Relaxed structures: Pnnm PtO2(010) on C2/c Y2MoO6(010)

6 cells of PtO2(010) on 1 of Y2MoO6(010), with [10-1] along [001]; the film is strained by +0.0% and −3.0% in the plane and +2.0% along its normal. The learned potential PET-MAD placed the film on the substrate, for up to three pairs of terminations. DFT then relaxed up to 6 Å on each side of the interface, with the rest of the substrate held and the rest of the film rigid, and the same atoms of each slab alone.

The interface (16 Mo, 216 O, 60 Pt and 32 Y atoms), relaxed in r2SCAN+rVV10:
324
Lattice="5.3349 0 0 0.2295 15.4876 0 0 0 60.48" pbc="T T F"
O 4.602 1.832 7.843
O 2.706 6.643 7.96
O 5.028 9.293 8.018
O 0.609 14.278 7.967
O 4.788 4.743 8.1
O 3.155 11.379 8.209
Y 0.664 2.935 8.81
Y 4.351 0.043 8.904
Mo 3.601 5.619 9.08
Y 1.6 12.899 9.084
Mo 4.153 10.276 9.178
Y 1.2 7.891 9.257
O 2.533 4.261 9.646
O 5.278 11.563 9.889
O 4.951 6.499 10.018
O 2.761 9.375 9.974
O 2.963 14.338 10.106
O 0.271 1.272 10.299
O 2.461 6.679 10.611
O 5.337 9.118 10.616
O 2.972 1.607 10.728
O 5.309 3.725 10.824
O 5.512 13.968 10.779
O 2.746 11.96 10.972
Mo 4.069 13.094 11.533
Mo 4.267 2.417 11.616
Y 1.433 0.011 11.661
Y 1.59 5.123 11.898
Y 4.075 7.745 11.943
Y 1.263 10.387 11.915
O 3.381 3.644 12.586
O 4.848 11.877 12.59
O 3.409 14.244 12.73
O 4.901 1.254 12.819
O 0.148 6.322 12.938
O 2.721 9.179 12.947
O 2.831 6.325 13.36
O 5.401 9.163 13.36
O 2.194 1.238 13.501
O 0.703 14.25 13.501
O 0.738 3.647 13.718
O 2.159 11.84 13.718
Y 1.448 7.744 14.342
Y 4.282 5.131 14.434
Y 3.95 10.356 14.434
Y 4.001 0 14.643
Mo 1.553 2.388 14.713
Mo 1.344 13.099 14.713
O 2.78 3.549 15.407
O 5.452 11.939 15.407
O 0.153 1.635 15.58
O 2.744 13.852 15.58
O 5.384 6.614 15.752
O 2.848 8.874 15.752
O 2.733 1.13 16.057
O 5.499 14.358 16.057
O 2.629 6.108 16.229
O 0.268 9.379 16.229
O 5.337 4.195 16.402
O 2.895 11.293 16.402
Mo 1.23 5.355 17.096
Mo 1.668 10.132 17.096
Y 4.116 7.744 17.166
Y 3.835 2.612 17.375
Y 4.397 12.875 17.375
Y 1.334 0 17.467
O 2.045 4.096 18.091
O 0.852 11.391 18.091
O 0.588 6.506 18.308
O 2.309 8.982 18.308
O 5.286 1.419 18.449
O 2.946 14.069 18.449
O 2.619 1.419 18.85
O 0.278 14.069 18.85
O 3.255 6.506 18.991
O 4.976 8.982 18.991
O 4.712 4.096 19.208
O 3.52 11.391 19.208
Y 4.001 0 19.832
Y 1.167 2.612 19.924
Y 1.73 12.875 19.924
Y 1.448 7.744 20.133
Mo 3.897 5.355 20.203
Mo 4.335 10.132 20.203
O 2.67 4.195 20.897
O 0.227 11.293 20.897
O 5.296 6.108 21.07
O 2.936 9.379 21.07
O 0.066 1.13 21.242
O 2.832 14.358 21.242
O 2.717 6.614 21.547
O 0.18 8.874 21.547
O 2.821 1.635 21.719
O 5.411 13.852 21.719
O 0.113 3.549 21.892
O 2.785 11.939 21.892
Mo 4.22 2.388 22.586
Mo 4.012 13.099 22.586
Y 1.334 0 22.656
Y 1.615 5.131 22.865
Y 1.282 10.356 22.865
Y 4.116 7.744 22.958
O 3.405 3.647 23.581
O 4.827 11.84 23.581
O 4.862 1.238 23.798
O 3.37 14.25 23.798
O 0.149 6.324 23.938
O 2.694 9.129 23.957
O 2.214 1.252 24.434
O 2.79 6.34 24.356
O 5.348 9.174 24.362
O 0.806 14.211 24.519
O 0.773 3.615 24.643
O 2.146 11.85 24.71
Y 4.262 5.097 25.325
Y 1.374 7.735 25.33
Y 3.878 10.396 25.416
Y 4.367 15.41 25.599
Mo 1.645 2.412 25.666
Mo 1.404 13.102 25.801
O 5.348 12.014 26.344
O 2.818 3.592 26.382
O 0.355 1.604 26.641
O 2.875 13.893 26.625
O 5.069 6.749 26.766
O 2.546 9.049 26.755
O 2.965 1.157 26.882
O 5.331 4.25 27.117
O 0.356 14.36 27.06
O 2.221 6.212 27.347
O 5.338 9.569 27.278
O 2.492 11.498 27.322
Mo 0.706 5.589 28.139
Mo 1.453 10.236 28.119
Y 4.072 2.615 28.18
Y 3.702 7.853 28.18
Y 1.756 0.025 28.408
Y 4.453 12.862 28.365
O 0.902 4.113 29.272
O 4.673 6.263 29.302
O 0.709 11.39 29.34
O 2.388 1.717 29.414
O 2.316 9.204 29.376
O 3.796 14.53 29.45
O 1.105 13.867 29.605
O 4.977 1.278 29.776
O 1.701 6.487 29.823
O 5.012 8.905 29.759
O 3.497 3.96 29.932
O 3.34 11.6 29.889
Pt 1.745 12.392 30.82
Pt 5.241 15.028 30.782
Pt 3.543 2.217 30.903
Pt 1.911 4.748 30.859
Pt 0.124 7.271 30.869
Pt 3.599 9.872 30.857
O 4 8.189 31.912
O 0.33 13.364 31.87
O 1.141 0.429 31.971
O 3.802 0.526 31.969
O 2.181 3.121 31.993
O 0.506 5.646 31.968
O 2.249 10.832 31.98
O 4.902 10.775 32.017
O 3.044 13.355 31.993
O 4.889 3.088 32.065
O 3.163 5.667 32.077
O 1.35 8.25 32.057
Pt 0.871 2.103 33.127
Pt 4.467 12.424 33.114
Pt 2.745 15.005 33.102
Pt 4.515 4.708 33.163
Pt 2.729 7.284 33.16
Pt 0.945 9.866 33.151
O 2.22 1.138 34.234
O 0.542 11.517 34.226
O 4.135 14.069 34.214
O 4.888 1.159 34.311
O 0.521 3.724 34.261
O 3.186 3.764 34.34
O 1.428 6.343 34.349
O 4.091 6.338 34.262
O 2.32 8.926 34.253
O 4.988 8.91 34.329
O 3.221 11.475 34.339
O 1.464 14.043 34.293
Pt 3.518 2.103 35.424
Pt 1.79 4.691 35.437
Pt 5.373 7.278 35.44
Pt 3.619 9.855 35.44
Pt 1.863 12.434 35.428
Pt 5.462 15.007 35.417
O 3.881 0.473 36.537
O 2.141 3.054 36.537
O 0.401 5.636 36.537
O 3.996 8.217 36.537
O 2.256 10.798 36.537
O 0.516 13.379 36.537
O 1.213 0.475 36.614
O 4.808 3.056 36.614
O 3.068 5.637 36.614
O 1.327 8.218 36.614
O 4.922 10.8 36.614
O 3.182 13.381 36.614
Pt 0.843 2.106 37.728
Pt 4.438 4.687 37.728
Pt 2.698 7.268 37.728
Pt 0.958 9.85 37.728
Pt 4.553 12.431 37.728
Pt 2.813 15.012 37.728
O 2.219 1.157 38.84
O 0.479 3.738 38.84
O 4.074 6.32 38.84
O 2.333 8.901 38.84
O 0.594 11.482 38.84
O 4.188 14.063 38.84
O 4.885 1.157 38.923
O 3.145 3.738 38.923
O 1.405 6.319 38.923
O 5 8.901 38.923
O 3.26 11.482 38.923
O 1.52 14.063 38.923
Pt 3.512 2.105 40.036
Pt 1.772 4.686 40.036
Pt 5.367 7.267 40.036
Pt 3.627 9.848 40.036
Pt 1.887 12.43 40.036
Pt 5.481 15.011 40.036
O 1.213 0.475 41.227
O 3.881 0.473 41.15
O 2.141 3.054 41.15
O 4.808 3.056 41.227
O 0.401 5.636 41.15
O 3.068 5.637 41.227
O 1.327 8.218 41.227
O 3.996 8.217 41.15
O 2.256 10.798 41.15
O 4.922 10.8 41.227
O 0.516 13.379 41.15
O 3.182 13.381 41.227
Pt 0.843 2.106 42.342
Pt 4.438 4.687 42.342
Pt 2.698 7.268 42.342
Pt 0.958 9.85 42.342
Pt 4.553 12.431 42.342
Pt 2.813 15.012 42.342
O 2.219 1.157 43.454
O 4.885 1.157 43.536
O 0.479 3.738 43.454
O 3.145 3.738 43.536
O 1.405 6.319 43.536
O 4.074 6.32 43.454
O 2.333 8.901 43.454
O 5 8.901 43.536
O 0.594 11.482 43.454
O 3.26 11.482 43.536
O 1.52 14.063 43.536
O 4.188 14.063 43.454
Pt 3.512 2.105 44.649
Pt 1.772 4.686 44.649
Pt 5.367 7.267 44.649
Pt 3.627 9.848 44.649
Pt 1.887 12.43 44.649
Pt 5.481 15.011 44.649
O 1.213 0.475 45.841
O 3.881 0.473 45.764
O 2.141 3.054 45.764
O 4.808 3.056 45.841
O 0.401 5.636 45.764
O 3.068 5.637 45.841
O 1.327 8.218 45.841
O 3.996 8.217 45.764
O 2.256 10.798 45.764
O 4.922 10.8 45.841
O 0.516 13.379 45.764
O 3.182 13.381 45.841
Pt 0.843 2.106 46.956
Pt 4.438 4.687 46.956
Pt 2.698 7.268 46.956
Pt 0.958 9.85 46.956
Pt 4.553 12.431 46.956
Pt 2.813 15.012 46.956
O 2.221 1.164 48.061
O 4.877 1.157 48.129
O 0.481 3.745 48.061
O 3.137 3.738 48.129
O 1.397 6.319 48.129
O 4.076 6.327 48.061
O 2.336 8.908 48.061
O 4.992 8.901 48.129
O 0.596 11.489 48.061
O 3.252 11.482 48.129
O 1.512 14.063 48.129
O 4.191 14.07 48.061
Pt 3.516 2.106 49.248
Pt 1.776 4.687 49.248
Pt 5.371 7.268 49.248
Pt 3.631 9.849 49.248
Pt 1.891 12.431 49.248
Pt 5.486 15.012 49.248
O 1.237 0.474 50.363
O 3.928 0.495 50.449
O 2.188 3.077 50.449
O 4.832 3.055 50.363
O 3.091 5.636 50.363
O 0.448 5.658 50.449
O 1.351 8.217 50.363
O 4.043 8.239 50.449
O 2.303 10.82 50.449
O 4.946 10.799 50.363
O 0.563 13.402 50.449
O 3.206 13.38 50.363
Pt 0.808 2.071 51.498
Pt 4.403 4.652 51.498
Pt 2.663 7.233 51.498
Pt 0.923 9.815 51.498
Pt 4.518 12.396 51.498
Pt 2.778 14.977 51.498
O 2.007 1.003 52.619
O 0.267 3.584 52.619
O 3.862 6.165 52.619
O 2.122 8.746 52.619
O 0.382 11.328 52.619
O 3.977 13.909 52.619

The strained slab of Pnnm PtO2(010) alone (120 O and 60 Pt atoms), relaxed in r2SCAN+rVV10:
180
Lattice="5.3349 0 0 0.2295 15.4876 0 0 0 36" pbc="T T F"
O 4.643 0.911 6.521
O 2.901 3.494 6.525
O 1.163 6.076 6.519
O 4.757 8.656 6.521
O 3.016 11.238 6.525
O 1.277 13.82 6.518
Pt 3.517 1.986 7.656
Pt 1.775 4.571 7.657
Pt 5.372 7.149 7.656
Pt 3.631 9.73 7.657
Pt 1.889 12.315 7.656
Pt 5.486 14.893 7.657
O 3.939 0.405 8.798
O 1.239 0.473 8.784
O 2.199 2.987 8.796
O 4.833 3.054 8.784
O 0.458 5.569 8.8
O 3.095 5.636 8.784
O 4.054 8.148 8.798
O 1.354 8.217 8.784
O 2.313 10.732 8.796
O 4.948 10.799 8.784
O 0.573 13.312 8.8
O 3.209 13.38 8.784
Pt 0.849 2.092 9.94
Pt 4.443 4.672 9.941
Pt 2.704 7.254 9.941
Pt 0.964 9.835 9.94
Pt 4.558 12.416 9.941
Pt 2.818 14.997 9.941
O 2.208 1.147 11.047
O 0.468 3.728 11.048
O 4.063 6.309 11.047
O 2.322 8.891 11.048
O 0.583 11.472 11.047
O 4.177 14.053 11.048
O 4.872 1.161 11.146
O 3.131 3.742 11.146
O 1.391 6.323 11.146
O 4.987 8.905 11.146
O 3.246 11.486 11.146
O 1.506 14.067 11.146
Pt 3.492 2.098 12.24
Pt 1.752 4.679 12.24
Pt 5.347 7.261 12.24
Pt 3.607 9.842 12.24
Pt 1.867 12.423 12.24
Pt 5.462 15.005 12.24
O 3.865 0.465 13.345
O 2.125 3.046 13.345
O 0.385 5.627 13.345
O 3.98 8.209 13.345
O 2.24 10.79 13.345
O 0.5 13.371 13.345
O 1.197 0.466 13.421
O 4.792 3.048 13.421
O 3.052 5.629 13.421
O 1.312 8.21 13.421
O 4.906 10.791 13.421
O 3.166 13.373 13.421
Pt 0.827 2.097 14.536
Pt 4.422 4.679 14.536
Pt 2.682 7.26 14.536
Pt 0.942 9.841 14.536
Pt 4.537 12.423 14.536
Pt 2.797 15.004 14.536
O 2.203 1.149 15.648
O 0.463 3.73 15.648
O 4.058 6.311 15.648
O 2.317 8.893 15.648
O 0.577 11.474 15.648
O 4.172 14.055 15.648
O 4.869 1.149 15.731
O 3.129 3.73 15.731
O 1.389 6.311 15.731
O 4.984 8.893 15.731
O 3.244 11.474 15.731
O 1.504 14.055 15.731
Pt 3.496 2.096 16.843
Pt 1.756 4.678 16.843
Pt 5.351 7.259 16.843
Pt 3.611 9.84 16.843
Pt 1.871 12.421 16.843
Pt 5.465 15.003 16.843
O 1.197 0.466 18.035
O 3.865 0.465 17.958
O 2.125 3.046 17.958
O 4.792 3.048 18.035
O 0.385 5.627 17.958
O 3.052 5.629 18.035
O 1.312 8.21 18.035
O 3.98 8.209 17.958
O 2.24 10.79 17.958
O 4.906 10.791 18.035
O 0.5 13.371 17.958
O 3.166 13.373 18.035
Pt 0.827 2.097 19.15
Pt 4.422 4.679 19.15
Pt 2.682 7.26 19.15
Pt 0.942 9.841 19.15
Pt 4.537 12.423 19.15
Pt 2.797 15.004 19.15
O 2.203 1.149 20.262
O 4.869 1.149 20.344
O 0.463 3.73 20.262
O 3.129 3.73 20.344
O 1.389 6.311 20.344
O 4.058 6.311 20.262
O 2.317 8.893 20.262
O 4.984 8.893 20.344
O 0.577 11.474 20.262
O 3.244 11.474 20.344
O 1.504 14.055 20.344
O 4.172 14.055 20.262
Pt 3.496 2.096 21.457
Pt 1.756 4.678 21.457
Pt 5.351 7.259 21.457
Pt 3.611 9.84 21.457
Pt 1.871 12.421 21.457
Pt 5.465 15.003 21.457
O 1.197 0.466 22.648
O 3.865 0.465 22.572
O 2.125 3.046 22.572
O 4.792 3.048 22.648
O 0.385 5.627 22.572
O 3.052 5.629 22.648
O 1.312 8.21 22.648
O 3.98 8.209 22.572
O 2.24 10.79 22.572
O 4.906 10.791 22.648
O 0.5 13.371 22.572
O 3.166 13.373 22.648
Pt 0.827 2.097 23.763
Pt 4.422 4.679 23.763
Pt 2.682 7.26 23.763
Pt 0.942 9.841 23.763
Pt 4.537 12.423 23.763
Pt 2.797 15.004 23.763
O 4.861 1.149 24.936
O 2.205 1.156 24.869
O 0.465 3.737 24.869
O 3.121 3.73 24.936
O 1.381 6.311 24.936
O 4.06 6.318 24.869
O 2.32 8.9 24.869
O 4.976 8.893 24.936
O 0.58 11.481 24.869
O 3.236 11.474 24.936
O 1.496 14.055 24.936
O 4.175 14.062 24.869
Pt 3.5 2.097 26.055
Pt 1.76 4.679 26.055
Pt 5.355 7.26 26.055
Pt 3.615 9.841 26.055
Pt 1.875 12.422 26.055
Pt 5.47 15.004 26.055
O 1.221 0.465 27.171
O 4.816 3.047 27.171
O 3.075 5.628 27.171
O 1.335 8.209 27.171
O 4.93 10.79 27.171
O 3.19 13.372 27.171
O 3.912 0.487 27.257
O 2.172 3.068 27.257
O 0.432 5.649 27.257
O 4.027 8.231 27.257
O 2.287 10.812 27.257
O 0.547 13.393 27.257
Pt 0.792 2.063 28.305
Pt 4.387 4.644 28.305
Pt 2.647 7.225 28.305
Pt 0.907 9.806 28.305
Pt 4.502 12.388 28.305
Pt 2.762 14.969 28.305
O 1.991 0.994 29.427
O 0.251 3.576 29.427
O 3.846 6.157 29.427
O 2.106 8.738 29.427
O 0.366 11.319 29.427
O 3.961 13.901 29.427

The interface (16 Mo, 216 O, 60 Pt and 32 Y atoms), relaxed in r2SCAN+rVV10:
324
Lattice="5.3349 0 0 0.2295 15.4876 0 0 0 60.48" pbc="T T F"
O 2.655 1.366 7.854
O 3.098 6.318 7.86
O 5.146 9.162 7.858
O 0.233 14.112 7.857
O 5.03 4.219 8.084
O 3.21 11.257 8.087
Y 4.002 -0.001 8.764
Y 1.408 2.579 8.901
Y 1.492 12.906 8.901
Mo 3.98 5.308 8.992
Mo 4.264 10.169 8.991
Y 1.456 7.74 9.133
O 2.839 4.1 9.762
O 5.406 11.378 9.759
O 5.296 6.224 9.876
O 2.955 9.25 9.882
O 0.094 1.167 10.005
O 2.806 14.321 10.007
O 2.697 6.583 10.476
O 0.216 8.896 10.477
O 2.828 1.614 10.662
O 5.408 13.868 10.663
O 0.17 3.559 10.825
O 2.731 11.927 10.824
Y 1.333 0 11.516
Mo 4.236 2.438 11.47
Mo 3.996 13.052 11.472
Y 1.63 5.154 11.766
Y 4.116 7.745 11.818
Y 1.266 10.335 11.767
O 3.411 3.648 12.487
O 4.821 11.84 12.488
O 4.881 1.24 12.624
O 3.35 14.248 12.626
O 0.159 6.322 12.823
O 2.737 9.167 12.825
O 2.831 6.325 13.244
O 5.401 9.163 13.244
O 2.194 1.238 13.385
O 0.703 14.25 13.385
O 0.738 3.647 13.602
O 2.159 11.84 13.602
Y 1.448 7.744 14.226
Y 4.282 5.131 14.318
Y 3.95 10.356 14.318
Y 4.001 0 14.527
Mo 1.553 2.388 14.597
Mo 1.344 13.099 14.597
O 2.78 3.549 15.291
O 5.452 11.939 15.291
O 0.153 1.635 15.464
O 2.744 13.852 15.464
O 5.384 6.614 15.636
O 2.848 8.874 15.636
O 2.733 1.13 15.941
O 5.499 14.358 15.941
O 2.629 6.108 16.113
O 0.268 9.379 16.113
O 5.337 4.195 16.286
O 2.895 11.293 16.286
Mo 1.23 5.355 16.98
Y 4.116 7.744 17.05
Mo 1.668 10.132 16.98
Y 3.835 2.612 17.259
Y 4.397 12.875 17.259
Y 1.334 0 17.352
O 2.045 4.096 17.975
O 0.852 11.391 17.975
O 0.588 6.506 18.192
O 2.309 8.982 18.192
O 5.286 1.419 18.333
O 2.946 14.069 18.333
O 2.619 1.419 18.735
O 0.278 14.069 18.735
O 3.255 6.506 18.875
O 4.976 8.982 18.875
O 4.712 4.096 19.092
O 3.52 11.391 19.092
Y 4.001 0 19.716
Y 1.167 2.612 19.808
Y 1.73 12.875 19.808
Y 1.448 7.744 20.018
Mo 3.897 5.355 20.087
Mo 4.335 10.132 20.087
O 2.67 4.195 20.782
O 0.227 11.293 20.782
O 5.296 6.108 20.954
O 2.936 9.379 20.954
O 0.066 1.13 21.127
O 2.832 14.358 21.127
O 2.717 6.614 21.431
O 0.18 8.874 21.431
O 2.821 1.635 21.603
O 5.411 13.852 21.603
O 0.113 3.549 21.776
O 2.785 11.939 21.776
Y 1.334 0 22.54
Mo 4.22 2.388 22.47
Mo 4.012 13.099 22.47
Y 1.615 5.131 22.749
Y 1.282 10.356 22.749
Y 4.116 7.744 22.842
O 3.405 3.647 23.465
O 4.827 11.84 23.465
O 4.862 1.238 23.682
O 3.37 14.25 23.682
O 0.16 6.308 23.779
O 2.699 9.14 23.824
O 2.842 6.333 24.124
O 5.356 9.163 24.235
O 0.742 14.275 24.447
O 2.225 1.292 24.594
O 2.124 11.873 24.6
O 0.885 3.678 24.874
Y 1.41 7.665 25.163
Y 4.216 5.109 25.269
Y 3.886 10.366 25.261
Y 4.064 0.023 25.608
Mo 1.324 13.092 25.652
Mo 1.727 2.443 25.868
O 5.226 12.042 26.116
O 3.138 3.466 26.463
O 5.304 6.473 26.49
O 2.757 13.95 26.478
O 0.291 1.608 26.678
O 2.565 6.228 26.721
O 2.552 9.111 26.657
O 5.543 14.313 27.046
O 2.902 1.137 27.147
O 5.288 9.55 27.092
O 2.329 11.596 27.251
O 0.598 4.162 27.682
Y 3.883 7.727 27.851
Mo 1.404 10.189 27.988
Mo 1.328 5.812 28.064
Y 4.237 12.727 28.122
Y 4.304 2.478 28.398
Y 1.784 15.257 28.427
O 0.603 7.306 28.533
O 5.433 11.089 29.109
O 2.916 6.085 29.218
O 1.9 8.903 29.15
O 3.086 13.847 29.472
O 0.825 1.424 29.586
O 3.644 0.716 29.656
O 0.45 13.666 29.66
O 0.189 5.481 29.776
O 2.498 11.132 29.754
O 2.412 3.404 29.935
O 4.266 8.53 29.925
Pt 0.925 11.984 30.744
Pt 4.285 6.715 30.818
Pt 2.746 9.437 30.828
Pt 4.358 14.57 30.8
Pt 2.381 1.683 30.874
Pt 0.796 4.133 30.982
O 4.815 12.893 31.84
O 3.008 7.746 31.925
O 1.289 10.349 31.867
O 2.996 15.473 31.926
O 3.858 2.516 32.008
O 2.128 5.143 32.024
O 4.699 5.088 31.984
O 0.341 7.662 31.961
O 3.973 10.328 32.045
O 2.151 12.886 32.028
O 0.391 15.446 32.028
O 1.212 2.587 32.149
Pt 1.712 6.765 33.117
Pt 5.335 9.355 33.085
Pt 3.567 11.952 33.112
Pt 1.774 14.503 33.128
Pt 5.177 1.58 33.167
Pt 3.448 4.154 33.157
O 3.076 5.817 34.242
O 1.359 8.405 34.199
O 4.95 10.983 34.208
O 3.166 13.566 34.229
O 1.197 0.628 34.271
O 3.851 0.619 34.304
O 4.815 3.225 34.262
O 0.423 5.81 34.321
O 4.037 8.405 34.308
O 2.283 10.984 34.316
O 0.493 13.533 34.312
O 2.169 3.233 34.378
Pt 2.511 1.577 35.433
Pt 0.781 4.171 35.438
Pt 4.38 6.758 35.42
Pt 2.646 9.339 35.415
Pt 0.895 11.914 35.42
Pt 4.474 14.488 35.422
O 1.15 2.534 36.531
O 4.745 5.115 36.531
O 3.005 7.696 36.531
O 1.265 10.278 36.531
O 4.86 12.859 36.531
O 3.12 15.44 36.531
O 3.817 2.535 36.608
O 2.077 5.117 36.608
O 0.337 7.698 36.608
O 3.932 10.279 36.608
O 2.192 12.861 36.608
O 0.452 15.442 36.608
Pt 5.188 1.585 37.722
Pt 3.448 4.167 37.722
Pt 1.708 6.748 37.722
Pt 5.302 9.329 37.722
Pt 3.562 11.91 37.722
Pt 1.822 14.492 37.722
O 1.228 0.637 38.834
O 4.823 3.218 38.834
O 3.083 5.799 38.834
O 1.343 8.38 38.834
O 4.938 10.962 38.834
O 3.198 13.543 38.834
O 3.895 0.636 38.917
O 2.155 3.218 38.917
O 0.415 5.799 38.917
O 4.01 8.38 38.917
O 2.27 10.962 38.917
O 0.53 13.543 38.917
Pt 2.521 1.584 40.029
Pt 0.781 4.165 40.029
Pt 4.376 6.747 40.029
Pt 2.636 9.328 40.029
Pt 0.896 11.909 40.029
Pt 4.491 14.491 40.029
O 1.15 2.534 41.145
O 4.745 5.115 41.145
O 3.005 7.696 41.145
O 1.265 10.278 41.145
O 4.86 12.859 41.145
O 3.12 15.44 41.145
O 3.817 2.535 41.221
O 2.077 5.117 41.221
O 0.337 7.698 41.221
O 3.932 10.279 41.221
O 2.192 12.861 41.221
O 0.452 15.442 41.221
Pt 5.188 1.585 42.336
Pt 3.448 4.167 42.336
Pt 1.708 6.748 42.336
Pt 5.302 9.329 42.336
Pt 3.562 11.91 42.336
Pt 1.822 14.492 42.336
O 1.228 0.637 43.448
O 4.823 3.218 43.448
O 3.083 5.799 43.448
O 1.343 8.38 43.448
O 4.938 10.962 43.448
O 3.198 13.543 43.448
O 3.895 0.636 43.53
O 2.155 3.218 43.53
O 0.415 5.799 43.53
O 4.01 8.38 43.53
O 2.27 10.962 43.53
O 0.53 13.543 43.53
Pt 2.521 1.584 44.643
Pt 0.781 4.165 44.643
Pt 4.376 6.747 44.643
Pt 2.636 9.328 44.643
Pt 0.896 11.909 44.643
Pt 4.491 14.491 44.643
O 1.15 2.534 45.758
O 3.817 2.535 45.835
O 2.077 5.117 45.835
O 4.745 5.115 45.758
O 0.337 7.698 45.835
O 3.005 7.696 45.758
O 1.265 10.278 45.758
O 3.932 10.279 45.835
O 2.192 12.861 45.835
O 4.86 12.859 45.758
O 0.452 15.442 45.835
O 3.12 15.44 45.758
Pt 5.188 1.585 46.95
Pt 3.448 4.167 46.95
Pt 1.708 6.748 46.95
Pt 5.302 9.329 46.95
Pt 3.562 11.91 46.95
Pt 1.822 14.492 46.95
O 1.231 0.643 48.055
O 3.887 0.636 48.123
O 2.147 3.218 48.123
O 4.826 3.225 48.055
O 0.406 5.799 48.123
O 3.086 5.806 48.055
O 1.346 8.387 48.055
O 4.001 8.38 48.123
O 2.261 10.962 48.123
O 4.941 10.969 48.055
O 0.521 13.543 48.123
O 3.201 13.55 48.055
Pt 2.526 1.585 49.242
Pt 0.786 4.166 49.242
Pt 4.381 6.748 49.242
Pt 2.641 9.329 49.242
Pt 0.901 11.91 49.242
Pt 4.495 14.491 49.242
O 3.841 2.534 50.357
O 1.198 2.556 50.443
O 2.101 5.116 50.357
O 4.793 5.137 50.443
O 0.361 7.697 50.357
O 3.053 7.719 50.443
O 1.313 10.3 50.443
O 3.956 10.278 50.357
O 2.216 12.86 50.357
O 4.908 12.881 50.443
O 0.476 15.441 50.357
O 3.167 15.462 50.443
Pt 5.152 1.55 51.492
Pt 3.412 4.132 51.492
Pt 1.672 6.713 51.492
Pt 5.267 9.294 51.492
Pt 3.527 11.876 51.492
Pt 1.787 14.457 51.492
O 1.017 0.482 52.613
O 4.612 3.063 52.613
O 2.872 5.645 52.613
O 1.131 8.226 52.613
O 4.726 10.807 52.613
O 2.986 13.389 52.613
